Relaxed crystal structures

TlGeSe (R-3m), relaxed in r2SCAN+rVV10:
{"group": "R-3m", "cell": {"a": 4.068, "c": 35.259}, "sites": [["Tl", "6c", 0, 0, 0.2468], ["Ge", "6c", 0, 0, 0.3222], ["Se", "6c", 0, 0, 0.1244]]}

LiGeSe (P-3m1), relaxed in r2SCAN+rVV10:
{"group": "P-3m1", "cell": {"a": 4.198, "c": 8.702}, "sites": [["Li", "2d", "1/3", "2/3", 0.6297], ["Ge", "2d", "1/3", "2/3", 0.0428], ["Se", "2d", "1/3", "2/3", 0.3149]]}

LiGeSe (P-3m1), relaxed in PBEsol:
{"group": "P-3m1", "cell": {"a": 4.212, "c": 8.675}, "sites": [["Li", "2d", "1/3", "2/3", 0.6319], ["Ge", "2d", "1/3", "2/3", 0.043], ["Se", "2d", "1/3", "2/3", 0.3166]]}

LiGeSe (C2/c), relaxed in r2SCAN+rVV10:
{"group": "C2/c", "cell": {"a": 7.301, "b": 4.179, "c": 17.1, "beta": 90.91}, "sites": [["Li", "8f", 0.1471, 0.0775, 0.0631], ["Ge", "8f", 0.1677, 0.0188, 0.7718], ["Se", "8f", 0.183, 0.0763, 0.4087]]}

GeSbSe (Pnna), relaxed in r2SCAN+rVV10:
{"group": "Pnna", "cell": {"a": 5.364, "b": 10.746, "c": 12.353}, "sites": [["Ge", "4c", 0.25, 0, 0.2419], ["Ge", "4d", 0.68, 0.25, 0.25], ["Sb", "8e", 0.0741, 0.5995, 0.8819], ["Se", "8e", 0.075, 0.6464, 0.3803]]}

GeSbSe (P-3m1), relaxed in r2SCAN+rVV10:
{"group": "P-3m1", "cell": {"a": 3.882, "c": 25.627}, "sites": [["Sb", "2d", "1/3", "2/3", 0.0712], ["Sb", "2c", 0, 0, 0.1373], ["Se", "2d", "1/3", "2/3", 0.7348], ["Ge", "2d", "1/3", "2/3", 0.3158], ["Ge", "2c", 0, 0, 0.3906], ["Se", "2d", "1/3", "2/3", 0.5591]]}
